Relaxed structures from a DFT study of a Ge vacancy near the interface of pseudomorphic Si0.5Ge0.5 on Si(001)

They can include metastable forms and reference structures, such as a clean host or a free molecule. Learned potentials proposed many of the starting structures, and made any amorphous part.

A periodic cell (Ge59Si180, charge -1, net moment 1 μB), relaxed in r2SCAN:
239
Lattice="12.174 0 0 0 12.174 0 0 0 33.1968" pbc="T T T"
Ge 7.912 0.588 0.704
Si 11.591 1.81 0.69
Si 3.045 3.016 0.742
Si 6.675 4.258 0.683
Ge 10.344 5.463 0.681
Ge 1.835 6.663 0.726
Si 5.468 7.956 0.695
Ge 9.12 9.153 0.712
Ge 0.631 10.304 0.713
Si 4.271 11.564 0.736
Ge 0.026 0.012 2.126
Si 3.653 1.199 2.121
Ge 7.254 2.447 2.12
Ge 10.997 3.621 2.114
Si 2.418 4.812 2.125
Ge 6.075 6.104 2.062
Ge 9.784 7.309 2.143
Si 1.233 8.489 2.135
Si 4.897 9.752 2.104
Si 8.484 10.951 2.137
Si 1.867 0.603 3.527
Si 5.447 1.784 3.523
Ge 9.127 3.038 3.537
Si 0.63 4.251 3.532
Ge 4.234 5.471 3.513
Ge 7.894 6.725 3.54
Si 11.637 7.872 3.525
Ge 3.065 9.136 3.519
Si 6.685 10.349 3.518
Ge 10.318 11.548 3.522
Ge 4.876 3.614 4.949
Si 0.029 6.061 4.898
Si 3.655 7.298 4.922
Si 7.284 8.556 4.918
Ge 10.992 9.688 4.917
Si 2.47 10.986 4.914
Si 6.078 12.159 4.899
Ge 9.726 1.206 5.002
Ge 1.228 2.418 4.95
Ge 8.499 4.874 4.978
Si 7.84 0.607 6.326
Ge 1.848 6.65 6.326
Ge 5.476 7.897 6.324
Ge 9.122 9.089 6.34
Ge 0.646 10.4 6.339
Si 4.27 11.586 6.285
Si 11.58 1.809 6.382
Si 3.05 3.048 6.363
Si 6.696 4.209 6.371
Ge 10.399 5.481 6.356
Ge 3.66 1.209 7.743
Si 7.278 2.399 7.728
Si 10.983 3.627 7.724
Ge 4.848 9.78 7.731
Ge 8.556 10.997 7.73
Si 0.009 0.016 7.779
Si 2.464 4.83 7.75
Ge 6.092 6.034 7.782
Si 9.727 7.279 7.777
Ge 1.199 8.508 7.757
Si 1.804 0.668 9.15
Si 5.488 1.856 9.147
Ge 9.168 2.918 9.097
Ge 0.637 4.192 9.157
Si 4.235 5.431 9.164
Si 7.946 6.657 9.152
Ge 11.527 7.897 9.222
Ge 3.014 9.172 9.207
Ge 6.716 10.367 9.163
Si 10.367 11.603 9.151
Si 4.777 3.61 10.545
Ge 8.538 4.786 10.511
Si 10.92 9.799 10.547
Si 2.392 11.062 10.534
Ge 6.19 0.084 10.587
Si 1.019 2.326 10.613
Si 0.03 6.024 10.565
Ge 3.647 7.268 10.584
Ge 7.333 8.478 10.568
Ge 10.136 1.28 10.671
Si 8.11 0.627 11.944
Si 2.912 3.036 11.907
Ge 6.657 4.169 11.941
Ge 0.497 10.665 11.948
Ge 4.241 11.646 11.933
Ge 10.457 5.184 11.963
Si 1.779 6.71 11.966
Si 5.494 7.877 11.961
Si 9.173 9.103 11.958
Si 11.985 0.471 13.35
Si 3.617 1.296 13.333
Si 2.397 4.87 13.341
Ge 9.75 7.172 13.323
Ge 1.159 8.645 13.295
Ge 4.886 9.744 13.312
Si 8.597 10.951 13.331
Si 7.373 2.369 13.355
Ge 11.12 3.147 13.401
Ge 6.063 6.049 13.385
Ge 1.777 0.667 14.712
Ge 5.484 1.828 14.736
Si 0.627 4.222 14.744
Ge 6.747 10.381 14.732
Si 10.365 11.612 14.732
Si 9.136 3.013 14.768
Si 4.202 5.444 14.758
Si 7.923 6.63 14.758
Ge 11.539 7.946 14.765
Ge 3.044 9.101 14.751
Si 4.874 3.668 16.148
Si 8.539 4.838 16.136
Ge 0.006 6.055 16.148
Si 3.643 7.256 16.149
Ge 7.326 8.484 16.143
Si 10.946 9.8 16.14
Si 6.074 -0.001 16.165
Ge 9.681 1.194 16.198
Ge 1.262 2.483 16.227
Ge 2.411 10.971 16.155
Si 6.704 4.26 17.506
Si 10.327 5.458 17.535
Si 1.846 6.682 17.545
Si 5.456 7.889 17.518
Si 9.154 9.15 17.53
Si 0.575 10.348 17.543
Si 4.269 11.572 17.536
Si 7.853 0.587 17.581
Si 11.555 1.828 17.56
Si 3.113 3.059 17.585
Si 12.165 0.001 18.911
Si 3.674 1.211 18.921
Si 7.285 2.442 18.906
Si 10.946 3.649 18.914
Si 2.456 4.874 18.925
Si 6.091 6.079 18.888
Si 9.749 7.307 18.883
Si 1.211 8.515 18.89
Si 4.862 9.725 18.882
Si 8.504 10.941 18.917
Si 7.916 6.7 20.248
Si 1.828 0.605 20.263
Si 5.482 1.827 20.289
Si 9.118 3.04 20.268
Si 0.611 4.257 20.263
Si 4.278 5.481 20.279
Si 11.568 7.901 20.26
Si 3.038 9.127 20.253
Si 6.681 10.325 20.267
Si 10.337 11.562 20.268
Si 9.731 1.214 21.631
Si 1.217 2.43 21.626
Si 4.869 3.652 21.643
Si 8.518 4.873 21.622
Si 0.003 6.081 21.628
Si 3.656 7.309 21.628
Si 7.301 8.509 21.63
Si 10.954 9.731 21.621
Si 2.436 10.951 21.623
Si 6.091 12.162 21.631
Si 7.913 0.597 22.995
Si 11.563 1.822 22.986
Si 3.039 3.041 22.993
Si 6.699 4.261 22.995
Si 10.347 5.474 22.986
Si 1.829 6.692 22.988
Si 5.478 7.908 22.996
Si 9.131 9.122 22.987
Si 0.607 10.342 22.984
Si 4.261 11.559 22.988
Si 3.651 1.213 24.35
Si 1.217 8.518 24.349
Si 12.172 12.168 24.348
Si 7.306 2.429 24.352
Si 10.956 3.648 24.35
Si 2.433 4.867 24.354
Si 6.086 6.082 24.358
Si 9.74 7.297 24.352
Si 4.871 9.736 24.353
Si 8.524 10.946 24.355
Si 1.825 0.605 25.71
Si 5.479 1.82 25.711
Si 9.133 3.035 25.715
Si 0.606 4.26 25.714
Si 4.26 5.47 25.716
Si 7.915 6.688 25.717
Si 11.565 7.909 25.715
Si 3.043 9.125 25.71
Si 6.697 10.34 25.715
Si 10.349 11.558 25.716
Si 9.742 1.21 27.08
Si 1.219 2.433 27.073
Si 4.872 3.643 27.077
Si 8.523 4.859 27.078
Si -0.001 6.084 27.08
Si 3.649 7.298 27.072
Si 7.305 8.514 27.077
Si 10.957 9.734 27.08
Si 2.436 10.953 27.07
Si 6.088 12.168 27.073
Si 7.911 0.601 28.438
Si 11.571 1.82 28.439
Si 3.045 3.038 28.438
Si 6.697 4.248 28.441
Si 10.348 5.47 28.441
Si 1.827 6.693 28.44
Si 5.476 7.9 28.432
Si 9.128 9.125 28.441
Si 0.614 10.346 28.434
Si 4.261 11.559 28.433
Si 3.652 1.21 29.798
Si 7.301 2.421 29.807
Si 10.962 3.643 29.804
Si 2.44 4.866 29.8
Si 6.082 6.074 29.798
Si 9.732 7.295 29.801
Si 1.22 8.524 29.799
Si 4.87 9.728 29.787
Si 8.522 10.954 29.803
Si 0.014 12.171 29.801
Si 1.839 0.599 31.175
Si 5.468 1.819 31.17
Si 9.133 3.028 31.162
Si 0.621 4.247 31.162
Si 4.262 5.471 31.173
Si 7.901 6.687 31.161
Si 11.564 7.91 31.15
Si 3.051 9.126 31.16
Si 6.687 10.341 31.154
Si 10.359 11.565 31.154
Si 9.77 1.212 32.526
Si 1.237 2.427 32.54
Si 4.848 3.639 32.544
Si 8.488 4.846 32.511
Si 0.007 6.083 32.495
Si 3.67 7.31 32.526
Si 7.282 8.515 32.516
Si 10.96 9.738 32.505
Si 2.475 10.95 32.535
Si 6.06 12.156 32.52

A periodic cell (Ge59Si180), relaxed in r2SCAN:
239
Lattice="12.174 0 0 0 12.174 0 0 0 33.1968" pbc="T T T"
Ge 7.912 0.588 0.699
Si 11.592 1.812 0.686
Si 3.047 3.018 0.738
Si 6.675 4.261 0.68
Ge 10.344 5.464 0.673
Ge 1.837 6.664 0.721
Si 5.468 7.958 0.688
Ge 9.119 9.156 0.706
Ge 0.633 10.306 0.705
Si 4.273 11.565 0.733
Ge 0.028 0.013 2.119
Si 3.656 1.202 2.116
Ge 7.254 2.447 2.113
Ge 10.999 3.625 2.107
Si 2.422 4.814 2.12
Ge 6.075 6.109 2.057
Ge 9.783 7.31 2.131
Si 1.236 8.492 2.125
Si 4.901 9.752 2.099
Si 8.482 10.953 2.132
Si 1.87 0.602 3.518
Si 5.449 1.786 3.52
Ge 9.126 3.043 3.526
Si 0.632 4.254 3.523
Ge 4.237 5.474 3.51
Ge 7.892 6.736 3.531
Si 11.637 7.875 3.507
Ge 3.071 9.133 3.51
Si 6.685 10.352 3.519
Ge 10.318 11.551 3.511
Ge 1.231 2.42 4.939
Ge 4.881 3.616 4.945
Si 0.032 6.071 4.881
Si 3.657 7.299 4.92
Si 7.286 8.562 4.92
Ge 10.989 9.685 4.898
Si 2.479 10.984 4.899
Si 6.075 12.163 4.9
Ge 9.725 1.21 4.988
Ge 8.492 4.883 4.96
Si 7.844 0.614 6.321
Ge 10.39 5.509 6.322
Ge 1.845 6.652 6.319
Ge 5.477 7.9 6.325
Ge 9.129 9.097 6.337
Ge 0.655 10.378 6.305
Si 4.267 11.585 6.286
Si 11.579 1.813 6.365
Si 3.051 3.049 6.355
Si 6.699 4.219 6.368
Ge 3.662 1.216 7.742
Si 7.273 2.402 7.723
Si 10.975 3.655 7.674
Si 2.465 4.83 7.74
Ge 4.854 9.785 7.733
Ge 8.559 11.009 7.728
Si 0.025 12.17 7.727
Ge 6.086 6.035 7.784
Si 9.725 7.286 7.774
Ge 1.205 8.508 7.753
Si 1.791 0.637 9.129
Ge 9.172 2.975 9.067
Ge 0.604 4.219 9.126
Si 7.94 6.665 9.15
Si 10.415 11.578 9.123
Si 5.489 1.86 9.154
Si 4.222 5.43 9.166
Ge 11.529 7.9 9.215
Ge 3.019 9.172 9.207
Ge 6.729 10.371 9.166
Si 0.894 2.302 10.526
Si 4.705 3.589 10.543
Ge 8.504 4.797 10.521
Si 2.421 11.064 10.539
Ge 6.258 0.107 10.583
Ge 10.203 1.315 10.559
Si 0.008 6.027 10.568
Ge 3.641 7.267 10.587
Ge 7.338 8.484 10.572
Si 10.945 9.796 10.555
Si 2.804 2.999 11.919
Ge 6.607 4.159 11.943
Ge 4.286 11.657 11.935
Si 8.202 0.665 11.969
Ge 10.432 5.192 11.975
Si 1.768 6.703 11.965
Si 5.493 7.878 11.961
Si 9.184 9.108 11.958
Ge 0.526 10.652 11.964
Si 3.605 1.287 13.333
Si 2.371 4.863 13.344
Ge 9.746 7.183 13.334
Ge 1.165 8.631 13.309
Ge 4.894 9.744 13.315
Si 8.623 10.956 13.337
Si 12.005 0.415 13.407
Si 7.379 2.385 13.361
Ge 11.106 3.165 13.416
Ge 6.053 6.049 13.388
Ge 1.794 0.651 14.745
Ge 5.481 1.827 14.733
Ge 6.754 10.389 14.73
Si 9.133 3.022 14.787
Si 0.617 4.222 14.763
Si 4.193 5.435 14.756
Si 7.918 6.63 14.761
Ge 11.54 7.941 14.778
Ge 3.051 9.099 14.757
Si 10.367 11.592 14.772
Si 4.875 3.667 16.149
Ge 7.327 8.487 16.144
Si 6.072 0 16.166
Ge 9.68 1.195 16.21
Ge 1.26 2.48 16.238
Si 8.537 4.848 16.15
Ge -0.001 6.053 16.166
Si 3.642 7.248 16.15
Si 10.949 9.783 16.169
Ge 2.416 10.953 16.179
Si 6.702 4.259 17.512
Si 5.456 7.887 17.518
Si 9.149 9.142 17.545
Si 4.274 11.568 17.547
Si 7.849 0.586 17.587
Si 11.554 1.826 17.572
Si 3.116 3.056 17.59
Si 10.323 5.459 17.552
Si 1.847 6.68 17.552
Si 0.577 10.34 17.563
Si 3.675 1.209 18.927
Si 7.282 2.441 18.912
Si 10.945 3.647 18.924
Si 2.457 4.871 18.931
Si 6.091 6.08 18.892
Si 9.745 7.304 18.9
Si 1.213 8.508 18.904
Si 4.864 9.719 18.889
Si 8.501 10.94 18.923
Si 12.165 12.172 18.922
Si 1.829 0.603 20.27
Si 5.482 1.825 20.296
Si 9.116 3.038 20.275
Si 0.612 4.255 20.27
Si 4.279 5.48 20.283
Si 7.913 6.696 20.258
Si 11.567 7.898 20.271
Si 3.041 9.124 20.262
Si 6.681 10.322 20.274
Si 10.335 11.56 20.275
Si 9.73 1.211 21.637
Si 1.217 2.428 21.631
Si 4.869 3.651 21.648
Si 8.517 4.87 21.629
Si 0.003 6.077 21.635
Si 3.657 7.306 21.634
Si 7.3 8.507 21.638
Si 10.954 9.729 21.628
Si 2.436 10.949 21.629
Si 6.09 12.16 21.636
Si 7.912 0.595 23
Si 11.562 1.82 22.99
Si 3.039 3.04 22.997
Si 6.698 4.258 23
Si 10.347 5.471 22.991
Si 1.83 6.691 22.993
Si 5.478 7.906 23.002
Si 9.13 9.12 22.993
Si 0.607 10.341 22.988
Si 4.26 11.558 22.993
Si 3.651 1.212 24.353
Si 7.306 2.426 24.356
Si 10.956 3.645 24.354
Si 2.433 4.865 24.358
Si 6.086 6.08 24.363
Si 9.74 7.295 24.356
Si 1.217 8.517 24.353
Si 4.871 9.734 24.357
Si 8.524 10.945 24.358
Si 12.172 12.167 24.352
Si 1.825 0.605 25.712
Si 5.478 1.819 25.713
Si 9.133 3.033 25.717
Si 0.606 4.258 25.716
Si 4.26 5.469 25.719
Si 7.916 6.686 25.72
Si 11.566 7.907 25.717
Si 3.043 9.125 25.713
Si 6.697 10.338 25.718
Si 10.349 11.557 25.718
Si 9.742 1.209 27.081
Si 1.219 2.432 27.075
Si 4.872 3.642 27.078
Si 8.524 4.858 27.08
Si 0 6.083 27.081
Si 3.649 7.297 27.074
Si 7.306 8.512 27.079
Si 10.957 9.733 27.081
Si 2.436 10.953 27.071
Si 6.088 12.167 27.074
Si 7.911 0.6 28.437
Si 11.571 1.82 28.439
Si 3.046 3.038 28.437
Si 6.698 4.247 28.441
Si 10.349 5.469 28.441
Si 1.827 6.693 28.441
Si 5.476 7.899 28.432
Si 9.129 9.124 28.442
Si 0.614 10.346 28.434
Si 4.261 11.559 28.433
Si 3.653 1.211 29.797
Si 7.302 2.42 29.806
Si 10.962 3.643 29.803
Si 2.441 4.866 29.799
Si 6.082 6.074 29.796
Si 9.734 7.295 29.8
Si 1.22 8.525 29.798
Si 4.87 9.728 29.786
Si 8.522 10.954 29.802
Si 0.015 12.171 29.8
Si 11.564 7.911 31.148
Si 1.841 0.6 31.173
Si 5.469 1.82 31.168
Si 9.133 3.028 31.16
Si 0.622 4.247 31.16
Si 4.263 5.471 31.17
Si 7.902 6.687 31.158
Si 3.052 9.127 31.157
Si 6.687 10.342 31.152
Si 10.359 11.566 31.151
Si 9.77 1.212 32.524
Si 1.239 2.429 32.538
Si 4.85 3.641 32.541
Si 8.488 4.846 32.507
Si 0.009 6.084 32.491
Si 3.671 7.311 32.521
Si 7.283 8.516 32.511
Si 10.96 9.739 32.501
Si 2.478 10.952 32.531
Si 6.06 12.157 32.517

A periodic cell (Ge59Si180, charge +1, net moment 1 μB), relaxed in r2SCAN:
239
Lattice="12.174 0 0 0 12.174 0 0 0 33.1968" pbc="T T T"
Ge 7.914 0.588 0.697
Si 11.595 1.813 0.684
Si 3.05 3.018 0.739
Si 6.678 4.261 0.68
Ge 10.346 5.464 0.672
Ge 1.839 6.665 0.721
Si 5.468 7.959 0.688
Ge 9.119 9.156 0.705
Ge 0.633 10.306 0.704
Si 4.274 11.566 0.733
Ge 0.029 0.014 2.119
Si 3.658 1.203 2.118
Ge 7.256 2.448 2.113
Ge 11.001 3.626 2.107
Si 2.423 4.816 2.12
Ge 6.076 6.11 2.058
Ge 9.782 7.311 2.132
Si 1.234 8.493 2.127
Si 4.9 9.753 2.101
Si 8.482 10.954 2.133
Si 1.872 0.602 3.519
Si 5.452 1.786 3.522
Ge 9.13 3.042 3.526
Si 0.635 4.254 3.525
Ge 4.24 5.474 3.513
Ge 7.895 6.735 3.534
Si 11.638 7.874 3.51
Ge 3.07 9.133 3.512
Si 6.686 10.353 3.52
Ge 10.32 11.552 3.51
Ge 1.232 2.42 4.941
Ge 4.882 3.616 4.949
Si 0.031 6.069 4.886
Si 3.655 7.299 4.922
Si 7.284 8.564 4.924
Ge 10.989 9.688 4.902
Si 2.479 10.985 4.904
Si 6.078 12.164 4.904
Ge 9.728 1.211 4.992
Ge 8.492 4.88 4.964
Si 7.849 0.614 6.326
Ge 10.391 5.502 6.33
Ge 1.845 6.65 6.325
Ge 5.476 7.899 6.327
Ge 9.132 9.096 6.34
Ge 0.656 10.378 6.311
Si 4.269 11.585 6.288
Si 11.583 1.811 6.369
Si 3.051 3.048 6.36
Si 6.701 4.217 6.375
Si 0.026 -0.001 7.736
Ge 3.664 1.217 7.746
Si 7.276 2.401 7.731
Si 10.977 3.649 7.685
Si 2.466 4.83 7.746
Ge 4.851 9.784 7.734
Ge 8.557 11.008 7.736
Ge 6.084 6.036 7.785
Si 9.722 7.283 7.777
Ge 1.204 8.508 7.756
Si 1.795 0.633 9.137
Ge 9.176 2.973 9.082
Ge 0.605 4.218 9.135
Si 10.419 11.572 9.132
Si 5.49 1.859 9.158
Si 4.224 5.43 9.17
Si 7.938 6.665 9.153
Ge 11.53 7.896 9.216
Ge 3.021 9.169 9.209
Ge 6.727 10.366 9.167
Si 0.93 2.311 10.539
Si 4.716 3.592 10.544
Ge 8.503 4.8 10.525
Si 2.42 11.058 10.544
Ge 6.245 0.1 10.582
Ge 10.179 1.301 10.58
Si 0.009 6.029 10.572
Ge 3.642 7.267 10.589
Ge 7.334 8.482 10.575
Si 10.943 9.787 10.559
Si 2.825 3.005 11.925
Ge 6.611 4.161 11.947
Ge 4.283 11.651 11.939
Si 8.181 0.654 11.972
Ge 10.431 5.203 11.977
Si 1.773 6.702 11.967
Si 5.493 7.877 11.964
Si 9.181 9.107 11.959
Ge 0.529 10.637 11.966
Si 3.61 1.286 13.334
Si 2.377 4.866 13.345
Ge 9.742 7.188 13.336
Ge 1.167 8.625 13.313
Ge 4.893 9.742 13.316
Si 8.615 10.951 13.337
Si 12.004 0.406 13.391
Si 7.374 2.383 13.36
Ge 11.104 3.172 13.402
Ge 6.053 6.05 13.39
Ge 1.793 0.652 14.736
Ge 5.481 1.826 14.737
Ge 6.752 10.385 14.734
Si 9.133 3.019 14.778
Si 0.619 4.222 14.755
Si 4.196 5.436 14.758
Si 7.918 6.63 14.762
Ge 11.54 7.94 14.777
Ge 3.053 9.098 14.759
Si 10.365 11.593 14.763
Si 4.873 3.666 16.149
Si 8.538 4.846 16.145
Ge 7.325 8.486 16.146
Ge 9.682 1.196 16.203
Ge 1.254 2.479 16.231
Ge 12.171 6.051 16.162
Si 3.643 7.248 16.151
Si 10.948 9.784 16.163
Ge 2.413 10.954 16.173
Si 6.072 12.172 16.165
Si 6.703 4.258 17.509
Si 10.323 5.456 17.548
Si 1.847 6.678 17.549
Si 5.456 7.886 17.519
Si 9.15 9.143 17.542
Si 4.273 11.569 17.544
Si 7.851 0.586 17.583
Si 11.553 1.826 17.569
Si 3.114 3.055 17.585
Si 0.576 10.342 17.559
Si 3.671 1.209 18.924
Si 7.282 2.441 18.909
Si 10.944 3.647 18.923
Si 2.454 4.87 18.927
Si 6.09 6.078 18.89
Si 9.745 7.304 18.896
Si 1.21 8.508 18.899
Si 4.862 9.72 18.887
Si 8.501 10.94 18.92
Si 12.163 12.173 18.919
Si 1.828 0.603 20.268
Si 5.481 1.825 20.292
Si 9.116 3.038 20.274
Si 0.611 4.255 20.268
Si 4.278 5.478 20.279
Si 7.913 6.696 20.256
Si 11.567 7.898 20.268
Si 3.039 9.123 20.259
Si 6.68 10.324 20.272
Si 10.335 11.56 20.273
Si 9.728 1.212 21.635
Si 1.216 2.429 21.63
Si 4.868 3.651 21.645
Si 8.516 4.871 21.627
Si 0.002 6.078 21.634
Si 3.655 7.305 21.631
Si 7.299 8.508 21.634
Si 10.952 9.73 21.626
Si 2.434 10.949 21.627
Si 6.088 12.161 21.633
Si 7.911 0.596 22.998
Si 11.562 1.82 22.989
Si 3.038 3.04 22.996
Si 6.698 4.259 22.998
Si 10.346 5.471 22.99
Si 1.829 6.691 22.991
Si 5.477 7.906 22.999
Si 9.129 9.12 22.991
Si 0.606 10.341 22.987
Si 4.259 11.558 22.991
Si 3.65 1.212 24.351
Si 7.305 2.428 24.354
Si 10.954 3.647 24.353
Si 2.432 4.866 24.356
Si 6.085 6.081 24.361
Si 9.739 7.296 24.354
Si 1.215 8.518 24.352
Si 4.869 9.735 24.355
Si 8.523 10.946 24.357
Si 12.171 12.168 24.351
Si 1.824 0.606 25.711
Si 5.478 1.819 25.712
Si 9.132 3.034 25.716
Si 0.606 4.259 25.715
Si 4.259 5.47 25.718
Si 7.915 6.687 25.718
Si 11.565 7.908 25.716
Si 3.042 9.126 25.712
Si 6.696 10.339 25.716
Si 10.349 11.558 25.716
Si 9.741 1.21 27.08
Si 1.218 2.434 27.074
Si 4.871 3.643 27.076
Si 8.523 4.859 27.078
Si 12.172 6.084 27.08
Si 3.648 7.299 27.073
Si 7.305 8.514 27.077
Si 10.956 9.735 27.079
Si 2.435 10.955 27.07
Si 6.087 12.168 27.073
Si 7.911 0.601 28.436
Si 11.572 1.821 28.438
Si 3.046 3.039 28.436
Si 6.698 4.248 28.44
Si 10.349 5.47 28.44
Si 1.827 6.694 28.439
Si 5.476 7.9 28.431
Si 9.129 9.126 28.44
Si 0.614 10.347 28.433
Si 4.261 11.561 28.432
Si 0.015 -0.001 29.799
Si 3.653 1.213 29.797
Si 7.302 2.422 29.805
Si 10.962 3.645 29.802
Si 2.441 4.868 29.798
Si 6.082 6.075 29.795
Si 9.733 7.296 29.798
Si 1.22 8.526 29.796
Si 4.87 9.73 29.785
Si 8.522 10.956 29.801
Si 11.565 7.912 31.147
Si 10.36 11.567 31.15
Si 1.842 0.601 31.171
Si 5.47 1.821 31.168
Si 9.135 3.029 31.158
Si 0.623 4.248 31.158
Si 4.263 5.472 31.169
Si 7.902 6.688 31.157
Si 3.052 9.128 31.155
Si 6.688 10.343 31.15
Si 9.771 1.214 32.523
Si 1.241 2.43 32.537
Si 4.851 3.643 32.54
Si 8.488 4.848 32.505
Si 0.01 6.085 32.49
Si 3.671 7.313 32.519
Si 7.282 8.517 32.51
Si 10.96 9.74 32.5
Si 2.478 10.954 32.531
Si 6.061 12.158 32.517
